Relaxed structures from a DFT study of an O vacancy holding one H in amorphous In-Zn oxide (In:Zn = 1:1)

They can include metastable forms and reference structures, such as a clean host or a free molecule. Learned potentials proposed many of the starting structures, and made any amorphous part.

A periodic cell (HIn36O89Zn36, charge +1), relaxed in r2SCAN:
162
Lattice="12.6765 0 0 0 12.6765 0 0 0 12.6765" pbc="T T T"
Zn 12.544 11.016 0.04
O 11.872 5.081 0.201
O 11.539 9.263 0.159
Zn 1.776 1.826 0.578
O 8.669 5 0.632
Zn 7.072 10.274 0.782
O 0.914 7.522 0.876
In 1.112 5.386 0.983
O 5.674 6.594 0.978
In 4.357 4.944 1.156
O 3.507 9.887 1.344
Zn 7.653 6.455 1.384
Zn 10.403 5.062 1.526
O 9.671 0.394 1.598
Zn 11.645 1.03 1.615
O 4.937 1.23 1.698
Zn 2.442 8.314 1.691
O 8.89 9.71 1.727
In 4.062 11.927 1.722
O 10.955 3.084 1.826
Zn 11.929 8.117 1.764
O 12.285 11.776 1.806
O 2.377 0.502 1.897
O 7.521 2.427 1.933
O 1.752 3.354 1.887
O 6.215 11.368 2.066
Zn 6.754 0.636 2.256
O 10.481 6.873 2.252
O 3.337 6.546 2.398
In 10.337 11.159 2.431
Zn 9.398 2.201 2.599
Zn 5.226 7.408 2.635
Zn 3.403 2.319 2.678
O 0.426 5.665 2.926
O 4.747 3.889 2.97
Zn 1.033 12.524 3.019
O 7.497 6.985 3.241
O 11.244 9.332 3.217
In 0.093 3.485 3.312
In 9.233 8.323 3.328
Zn 6.763 3.449 3.413
O 1.727 8.652 3.526
O 12.44 1.391 3.553
O 5.033 8.764 3.884
Zn 3.265 9.746 3.898
Zn 11.449 6.275 3.957
In 6.319 10.558 4.037
O 4.098 11.527 3.953
In 2.01 6.456 4.098
O 6.743 0.136 4.24
O 11.09 4.403 4.2
Zn 0.178 9.705 4.214
O 8.554 2.671 4.321
O 10.254 12.008 4.35
O 3.31 1.819 4.552
O 8.238 9.758 4.627
O 0.886 11.514 4.66
Zn 4.533 4.582 4.852
In 4.873 0.641 5.006
O 1.348 4.159 4.969
O 6.484 4.55 4.987
O 9.866 7.063 4.997
In 7.914 6.112 5.151
In 11.836 0.373 5.32
O 3.672 6.246 5.507
O 0.453 6.929 5.473
In 8.03 1.115 5.622
In 10.07 3.534 5.689
In 9.552 10.877 5.925
In 4.742 8.164 5.965
O 2.955 9.44 5.953
In 2.127 2.663 6.096
O 12.321 9.352 6.085
O 5.927 10.042 6.064
In 2.425 11.514 6.123
O 10.124 1.539 6.233
Zn 0.32 5.213 6.325
Zn 11.02 7.919 6.289
O 0.939 0.992 6.357
O 6.753 7.351 6.37
O 6.217 1.927 6.503
Zn 1.355 8.422 6.527
O 3.906 3.57 6.736
O 8.684 4.766 6.669
Zn 7.67 9.028 6.691
Zn 6.869 3.839 6.909
O 8.075 12.118 6.914
O 4.242 12.464 6.852
O 11.548 4.182 7.081
O 11.043 11.966 7.09
O 9.567 9.18 7.174
Zn 12.122 10.479 7.573
In 6.124 11.338 7.621
In 3.6 5.437 7.741
O 1.248 11.393 7.889
In 4.601 1.907 7.99
O 1.445 5.376 7.961
O 11.407 7.001 8.008
O 4.471 7.419 7.971
Zn 9.977 5.474 8.061
In 9.819 0.683 8.201
O 5.88 4.95 8.159
In 0.862 0.715 8.436
O 1.764 2.609 8.531
In 6.562 7.031 8.515
O 1.71 8.508 8.496
O 8.407 2.181 8.646
O 6.729 9.432 8.614
Zn 0.574 6.928 8.772
In 12.44 3.633 8.854
O 8.626 6.745 8.927
O 11.701 1.486 9.125
In 10.172 8.249 9.15
Zn 3.626 8.552 9.224
O 11.831 9.901 9.4
O 6.125 12.16 9.53
O 10.665 4.591 9.705
In 1.304 10.261 9.707
Zn 7.191 1.204 9.836
O 3.491 10.439 9.803
O 5.437 2.339 9.9
O 3.628 5.005 9.869
O 9.056 12.407 9.905
Zn 9.355 3.186 10
In 3.921 12.52 10.004
Zn 10.458 11.043 10.204
In 5.736 4.435 10.274
O 1.569 12.555 10.283
O 9.172 9.55 10.374
In 7.253 10.49 10.418
In 2.386 3.501 10.581
O 6.33 6.481 10.551
O 0.739 6.81 10.719
O 0.372 3.773 10.821
O 7.85 4.205 10.762
Zn 11.727 1.072 11.025
Zn 11.738 5.719 11.035
H 1.587 0.388 11.11
In 8.507 6.187 11.073
Zn 2.685 6.436 11.055
O 10.395 7.188 11.1
O 3.776 7.987 11.158
O 3.014 1.947 11.747
O 10 2.233 11.652
O 11.174 12.022 11.699
Zn 0.324 8.316 11.849
O 1.36 10.044 11.782
O 7.202 1.328 11.894
Zn 5.77 7.683 11.95
O 5.915 9.637 11.944
In 3.74 9.993 11.933
O 4.279 12.155 12.098
In 9.146 0.273 12.15
O 8.252 11.09 12.205
In 5.047 1.611 12.271
O 2.752 5.043 12.444
In 9.553 8.963 12.398
Zn 11.587 3.215 12.477
O 5.535 3.746 12.453
O 7.949 7.662 12.537
O 12.652 1.551 12.672
In 7.702 3.277 12.671

A periodic cell (HIn36O89Zn36, charge +1), relaxed in HSE06:
162
Lattice="12.6765 0 0 0 12.6765 0 0 0 12.6765" pbc="T T T"
Zn 12.553 10.986 0.044
In 7.575 3.279 0.169
O 11.544 9.224 0.178
O 11.696 5.069 0.303
Zn 1.791 1.836 0.567
Zn 7.103 10.294 0.774
O 5.666 6.646 0.935
O 0.909 7.486 0.888
In 0.998 5.347 0.961
In 4.314 5.029 1.072
O 3.5 9.892 1.269
Zn 7.63 6.419 1.442
O 9.766 0.297 1.568
Zn 11.722 0.974 1.597
O 4.898 1.201 1.602
O 8.315 4.632 1.643
Zn 2.435 8.324 1.673
O 8.927 9.684 1.666
In 4.021 11.917 1.683
Zn 11.916 8.062 1.771
O 12.354 11.736 1.825
O 2.369 0.5 1.88
O 7.555 2.157 1.941
O 10.986 2.953 1.87
O 1.711 3.359 1.873
Zn 10.319 4.921 1.855
O 6.171 11.301 2.075
Zn 6.654 0.54 2.272
O 10.461 6.853 2.299
O 3.385 6.605 2.417
In 10.4 11.119 2.414
Zn 9.427 2.001 2.597
Zn 3.466 2.355 2.614
Zn 5.248 7.484 2.6
O 4.772 3.94 2.775
O 0.457 5.653 2.936
Zn 1.073 12.534 3.061
Zn 7.161 3.634 3.217
O 11.255 9.314 3.222
In 0.101 3.468 3.324
O 7.454 7.12 3.269
In 9.239 8.345 3.321
O 1.728 8.678 3.511
O 12.488 1.385 3.608
O 5.013 8.805 3.888
Zn 3.252 9.779 3.915
O 4.073 11.555 3.917
Zn 11.509 6.318 4.019
O 11.028 4.437 4.093
In 2.01 6.508 4.063
In 6.307 10.561 4.051
Zn 0.182 9.732 4.223
O 6.715 0.103 4.281
O 8.634 2.633 4.303
O 10.335 11.993 4.328
Zn 4.678 4.869 4.444
O 3.39 1.893 4.497
O 8.253 9.804 4.605
O 0.93 11.52 4.7
O 6.554 4.589 4.835
In 4.856 0.642 5.002
O 1.287 4.114 4.995
O 9.861 7.105 5.008
In 7.936 6.165 5.127
In 11.861 0.393 5.35
O 3.722 6.228 5.412
O 0.437 6.914 5.429
In 7.995 1.16 5.621
In 10.098 3.552 5.653
In 4.745 8.174 5.939
In 9.545 10.934 5.893
In 2.19 2.653 6.029
O 2.955 9.425 5.96
O 12.349 9.359 6.096
O 5.936 10.041 6.066
O 10.12 1.57 6.248
In 2.43 11.487 6.176
O 6.753 7.371 6.341
Zn 11.011 7.969 6.293
O 0.995 1.014 6.388
Zn 0.392 5.211 6.379
O 6.212 1.948 6.521
Zn 1.349 8.4 6.539
O 8.677 4.766 6.599
Zn 7.692 9.042 6.664
Zn 6.797 3.883 6.795
O 4.255 12.422 6.807
O 8.076 12.153 6.887
O 3.827 3.424 6.991
O 11.543 4.221 7.084
O 11.037 11.995 7.067
O 9.581 9.249 7.159
Zn 12.115 10.516 7.561
In 6.153 11.338 7.606
In 3.664 5.389 7.747
O 1.576 5.545 7.886
O 4.464 7.419 7.924
O 1.236 11.422 7.912
Zn 9.984 5.493 7.996
O 11.411 7.027 7.993
In 4.636 1.839 8.077
O 5.896 4.968 8.144
In 9.799 0.69 8.201
In 0.88 0.751 8.458
In 6.541 7.067 8.46
O 1.678 8.55 8.506
O 6.761 9.438 8.599
O 8.424 2.181 8.723
O 1.568 2.692 8.66
O 8.629 6.814 8.814
Zn 0.573 6.939 8.792
In 12.258 3.551 8.912
O 11.673 1.438 9.134
In 10.202 8.306 9.117
Zn 3.582 8.54 9.18
O 11.802 9.922 9.383
O 6.144 12.136 9.504
O 10.546 4.6 9.69
In 1.28 10.279 9.713
O 3.474 10.431 9.786
Zn 7.206 1.172 9.868
O 5.511 2.384 9.926
O 3.642 4.987 9.899
O 9.064 12.373 9.88
In 3.889 12.495 9.942
Zn 9.288 3.174 10.12
In 5.755 4.447 10.29
Zn 10.431 11.022 10.254
O 1.507 12.548 10.299
O 9.158 9.495 10.442
In 7.27 10.496 10.405
O 6.369 6.488 10.476
In 2.29 3.542 10.556
O 0.733 6.81 10.725
O 0.279 3.915 10.84
In 8.545 6.254 10.868
Zn 11.716 1.021 11.044
O 7.922 4.289 11.047
Zn 2.673 6.443 11.04
O 10.44 7.184 11.015
H 1.576 0.385 11.114
Zn 11.74 5.673 11.079
O 3.795 7.98 11.112
O 2.993 2.017 11.717
O 10.037 2.176 11.663
O 11.16 11.988 11.736
O 1.352 10.022 11.761
O 7.2 1.376 11.895
Zn 5.764 7.649 11.898
Zn 0.343 8.305 11.865
O 5.97 9.585 11.927
In 3.792 9.985 11.883
O 4.263 12.152 12.024
In 9.129 0.288 12.171
In 5.018 1.617 12.19
O 8.176 11.17 12.172
O 5.498 3.773 12.432
In 9.593 8.836 12.412
O 2.671 5.089 12.457
O 12.675 1.559 12.64
Zn 11.537 3.19 12.557
O 8.092 7.429 12.551

A periodic cell (HIn36O89Zn36, charge +1), relaxed in r2SCAN:
162
Lattice="12.6765 0 0 0 12.6765 0 0 0 12.6765" pbc="T T T"
O 11.883 4.929 0.106
Zn 12.498 10.936 0.141
O 11.574 9.188 0.172
Zn 1.853 1.74 0.537
O 8.703 4.993 0.592
Zn 7.099 10.266 0.771
In 1.115 5.3 0.87
O 0.949 7.48 0.898
O 5.687 6.593 0.991
In 4.369 4.953 1.19
Zn 7.664 6.418 1.366
O 3.506 9.83 1.396
Zn 10.458 4.987 1.457
O 9.647 0.36 1.595
Zn 11.655 0.999 1.611
O 11.001 2.969 1.731
Zn 2.5 8.209 1.747
O 8.928 9.672 1.696
Zn 11.973 8.091 1.808
In 4.064 11.865 1.826
O 2.363 0.403 1.894
O 4.949 1.183 1.932
O 7.524 2.394 1.891
O 1.791 3.251 1.856
O 12.241 11.76 1.853
O 6.225 11.315 2.085
O 10.495 6.831 2.198
Zn 6.846 0.564 2.255
O 3.391 6.511 2.486
In 10.304 11.144 2.486
Zn 9.418 2.206 2.56
Zn 3.338 2.309 2.745
Zn 5.288 7.371 2.693
O 0.452 5.532 2.797
O 4.747 3.845 2.981
Zn 1.025 12.475 3.057
O 7.477 6.994 3.212
In 0.096 3.436 3.258
In 9.261 8.284 3.311
O 11.264 9.314 3.275
Zn 6.761 3.421 3.385
O 12.474 1.361 3.619
O 1.744 8.573 3.577
Zn 11.417 6.187 3.881
O 5.053 8.767 3.904
Zn 3.256 9.686 3.964
O 4.065 11.485 4.031
O 11.005 4.309 4.058
In 1.928 6.388 4.101
In 6.357 10.511 4.05
O 6.764 0.072 4.229
O 8.553 2.665 4.274
Zn 0.208 9.582 4.337
O 10.209 12.056 4.376
O 3.215 1.727 4.595
O 8.286 9.764 4.553
O 0.866 11.454 4.694
Zn 4.543 4.627 4.801
In 4.883 0.646 4.916
O 6.497 4.58 4.941
O 1.295 4.17 4.967
O 9.823 7.046 4.999
In 7.904 6.142 5.14
O 0.092 6.812 5.179
In 11.854 0.348 5.38
In 8.079 1.08 5.524
O 3.715 6.276 5.46
In 10.062 3.549 5.655
In 9.541 10.828 5.898
In 4.78 8.187 5.979
O 3 9.44 6.028
In 2.02 2.649 6.105
O 5.998 10.039 6.085
In 2.436 11.551 6.145
O 10.126 1.556 6.247
Zn 11.152 7.814 6.232
O 12.554 9.192 6.242
O 6.251 1.972 6.338
Zn 0.289 5.265 6.332
O 6.768 7.365 6.402
O 0.974 0.873 6.476
O 3.843 3.583 6.68
O 8.668 4.764 6.66
Zn 1.566 8.278 6.77
Zn 7.678 9.032 6.832
O 4.343 12.542 6.837
Zn 6.888 3.861 6.857
O 8.064 12.122 6.893
O 11.471 4.308 7.077
O 9.599 9.146 7.146
O 11.006 11.911 7.089
O 1.635 6.202 7.449
Zn 12.194 10.495 7.549
In 6.082 11.379 7.624
In 3.635 5.497 7.651
In 4.716 1.987 7.816
O 1.325 11.363 7.929
Zn 9.941 5.539 8.026
O 4.503 7.494 8.011
In 9.616 0.578 8.129
O 5.838 4.933 8.124
O 11.411 7.001 8.058
O 1.358 2.96 8.205
In 6.535 6.972 8.52
In 1.018 0.716 8.61
O 8.267 2.144 8.594
O 6.755 9.56 8.646
O 1.766 8.578 8.752
In 12.16 3.581 8.897
O 8.593 6.786 8.924
Zn 0.545 7.016 8.871
O 3.095 1.205 8.989
In 10.165 8.294 9.131
O 11.219 1.636 9.187
Zn 3.659 8.604 9.321
O 11.821 9.895 9.38
O 6.026 12.245 9.53
O 5.407 2.353 9.75
O 10.53 4.641 9.748
O 3.495 4.879 9.758
In 1.279 10.326 9.76
Zn 7.103 1.262 9.887
Zn 9.185 3.226 9.885
O 8.984 12.327 9.898
O 3.466 10.585 9.957
H 10.871 1.675 10.104
In 2.391 3.135 10.235
Zn 10.483 11.047 10.192
In 5.633 4.405 10.285
In 4.034 12.603 10.296
O 9.188 9.56 10.415
In 7.308 10.591 10.432
O 6.248 6.455 10.545
O 7.749 4.226 10.719
O 0.415 3.549 10.755
O 0.729 6.722 10.766
Zn 0.053 0.437 11.034
Zn 2.723 6.325 11.014
Zn 11.657 5.759 11.063
In 8.464 6.179 11.053
O 10.348 7.196 11.093
O 3.749 7.961 11.201
O 9.818 2.322 11.642
O 3.142 1.871 11.735
O 11.241 12.024 11.668
O 1.347 10.105 11.826
O 7.138 1.314 11.897
Zn 0.428 8.295 11.88
O 5.938 9.643 11.927
Zn 5.781 7.683 11.967
In 3.768 9.965 12.01
In 9.244 0.298 12.113
O 8.253 11.166 12.233
Zn 11.623 3.038 12.279
O 4.398 12.146 12.293
In 9.582 8.899 12.402
O 5.566 3.742 12.48
O 2.829 5.058 12.47
O 7.93 7.644 12.518
In 5.096 1.652 12.551
In 7.814 3.235 12.613
O 0.039 1.439 12.665

A periodic cell (HIn36O89Zn36, charge +1), relaxed in HSE06:
162
Lattice="12.6765 0 0 0 12.6765 0 0 0 12.6765" pbc="T T T"
In 7.747 3.218 0.071
Zn 12.51 10.926 0.114
O 11.72 4.94 0.226
O 11.598 9.155 0.166
Zn 1.821 1.726 0.529
Zn 7.117 10.297 0.781
In 1.02 5.263 0.877
O 0.953 7.44 0.906
O 5.685 6.656 0.957
In 4.358 5.034 1.111
Zn 7.642 6.361 1.419
O 3.503 9.809 1.365
Zn 11.708 0.928 1.515
O 9.732 0.268 1.551
O 8.378 4.593 1.561
O 8.959 9.659 1.595
Zn 2.494 8.192 1.748
O 2.27 0.326 1.81
O 11.044 2.837 1.79
Zn 10.367 4.849 1.774
Zn 11.982 8.062 1.8
O 12.271 11.731 1.842
In 3.977 11.859 1.806
O 4.84 1.174 1.851
O 7.531 2.131 1.893
O 1.756 3.236 1.858
O 6.132 11.259 2.115
O 10.481 6.833 2.209
Zn 6.691 0.486 2.27
Zn 9.429 2.003 2.548
O 3.453 6.541 2.536
In 10.345 11.118 2.485
Zn 5.319 7.475 2.65
Zn 3.397 2.417 2.707
O 4.831 3.915 2.807
O 0.491 5.518 2.836
Zn 1.015 12.482 3.086
Zn 7.086 3.598 3.159
O 7.456 7.137 3.223
In 0.112 3.409 3.29
In 9.276 8.32 3.273
O 11.278 9.304 3.251
O 1.742 8.574 3.572
O 12.527 1.368 3.709
Zn 11.457 6.237 3.903
O 5.051 8.824 3.914
O 10.966 4.359 3.967
Zn 3.25 9.698 3.961
In 1.937 6.416 4.103
In 6.396 10.514 4.072
O 3.912 11.553 4.062
O 8.625 2.624 4.249
O 6.709 0.053 4.274
Zn 0.207 9.598 4.334
Zn 4.69 4.924 4.432
O 8.359 9.871 4.445
O 10.288 12.048 4.369
O 3.285 1.854 4.553
O 0.851 11.447 4.713
O 6.583 4.65 4.778
In 4.851 0.676 4.921
O 1.243 4.12 5.012
O 9.843 7.109 4.982
In 7.945 6.217 5.103
O 0.134 6.813 5.205
In 11.887 0.351 5.413
O 3.749 6.259 5.43
In 8.044 1.122 5.53
In 10.079 3.553 5.598
In 9.54 10.878 5.882
In 4.796 8.218 5.97
O 3.018 9.427 6.022
In 2.056 2.632 6.109
O 6.049 10.046 6.089
In 2.461 11.546 6.106
Zn 11.159 7.852 6.233
O 12.556 9.208 6.242
O 10.12 1.586 6.279
O 6.259 2.013 6.354
Zn 0.31 5.252 6.358
O 6.787 7.402 6.372
O 1.087 0.83 6.471
O 8.675 4.783 6.576
Zn 6.84 3.914 6.702
Zn 1.565 8.292 6.771
O 4.377 12.549 6.827
O 3.764 3.497 6.893
Zn 7.693 9.048 6.944
O 8.081 12.166 6.874
O 11.465 4.28 7.061
O 9.611 9.214 7.147
O 11.019 11.95 7.096
O 1.665 6.177 7.457
Zn 12.212 10.533 7.539
In 3.644 5.455 7.631
In 6.118 11.423 7.594
In 4.755 1.97 7.874
O 1.381 11.312 7.908
Zn 9.967 5.541 7.957
O 11.414 7.011 8.034
O 4.511 7.47 7.967
O 5.858 4.907 8.088
In 9.634 0.602 8.156
O 1.286 2.884 8.28
In 6.517 6.899 8.427
In 1.121 0.668 8.602
O 6.772 9.638 8.65
O 8.291 2.13 8.678
O 1.769 8.549 8.746
O 8.597 6.86 8.795
In 12.078 3.507 8.904
Zn 0.55 6.989 8.864
O 3.15 1.152 9.016
In 10.215 8.338 9.114
Zn 3.667 8.56 9.303
O 11.163 1.615 9.418
O 11.814 9.901 9.362
O 6.023 12.264 9.499
O 10.455 4.632 9.698
In 1.295 10.294 9.739
O 5.442 2.404 9.77
O 3.512 4.887 9.777
Zn 7.089 1.256 9.92
O 8.996 12.272 9.869
Zn 9.106 3.257 9.969
O 3.488 10.515 9.953
In 2.312 3.205 10.246
Zn 10.473 11.016 10.235
H 10.671 1.772 10.256
In 5.645 4.413 10.306
In 4.048 12.51 10.258
In 7.333 10.606 10.425
O 6.286 6.461 10.453
O 9.188 9.503 10.509
O 0.352 3.797 10.739
In 8.504 6.25 10.83
O 0.727 6.732 10.762
Zn 12.596 0.486 10.914
O 7.8 4.315 10.946
Zn 2.693 6.325 11.011
O 10.416 7.15 10.997
Zn 11.716 5.65 11.072
O 3.78 7.933 11.186
O 3.089 1.966 11.729
O 9.747 2.334 11.724
O 11.22 12.016 11.688
O 1.345 10.09 11.787
O 7.073 1.375 11.893
Zn 5.8 7.644 11.913
Zn 0.456 8.284 11.887
O 5.994 9.582 11.934
In 3.823 9.928 11.998
In 9.223 0.302 12.121
O 8.077 11.323 12.207
O 4.349 12.126 12.252
Zn 11.536 3.054 12.396
In 9.651 8.72 12.421
In 5.034 1.677 12.487
O 5.537 3.776 12.459
O 2.753 5.106 12.507
O 8.072 7.389 12.521
O 0.021 1.488 12.552
